Relaxed point defects in Cu2HgSnTe2S2 (C2)

Each is one defect in a periodic cell, named by the atoms that it adds and removes. Nearby atoms may have rearranged, and its site needn't be the most stable one. Unless it was free, the lattice is the bulk crystal's, which may come from another functional.

One Cu vacancy (Cu11Hg6S12Sn6Te12), relaxed in r2SCAN+rVV10:
47
Lattice="3.8661 -8.805 5.3031 5.1954 0 -10.564 -10.3908 17.61 21.1281" pbc="T T T"
Sn 3.914 0.259 -7.931
Te 4.802 -1.401 -5.885
Hg 2.6 2.829 -5.281
S 3.373 1.459 -3.2
Sn 1.321 0.175 -2.636
Sn 1.305 6.037 -2.616
Cu 3.959 -2.898 -1.602
Te 2.248 -1.307 -0.517
Hg -0.009 2.824 0.04
Te 4.284 -4.34 0.581
S 0.734 1.494 2.089
Sn -1.299 6.096 2.646
S 3.146 -1.527 3.173
Cu 1.471 -2.953 3.687
Cu 1.398 2.957 3.676
Te -0.414 4.486 4.725
Hg 3.86 -0.154 5.188
Te 1.664 -4.331 5.887
Te 1.699 1.525 5.86
Cu -0.14 -0.007 6.88
Cu -0.154 5.868 6.922
S -1.852 7.328 7.361
S 0.498 -1.467 8.506
S 0.5 4.368 8.511
Cu -1.211 8.801 8.971
Cu -1.126 2.846 9.054
Te -2.982 4.425 9.997
Te -3.033 10.357 9.982
Hg -5.117 14.648 10.532
Hg 1.19 -0.011 10.607
Te -1.07 1.44 11.234
Te -0.929 7.395 11.15
Cu -2.765 5.859 12.178
Cu -2.743 11.739 12.177
S -4.435 7.349 12.63
S -4.424 13.208 12.641
Sn -0.049 3.127 13.166
Sn -6.483 11.944 13.194
S -2.085 4.413 13.802
S -2.072 10.264 13.779
Cu -3.755 8.792 14.257
Te -5.608 10.32 15.27
Hg -7.78 14.593 15.835
Te -3.503 7.399 16.462
Cu -5.357 11.729 17.459
S -7.035 13.207 17.926
S -4.712 10.259 19.07
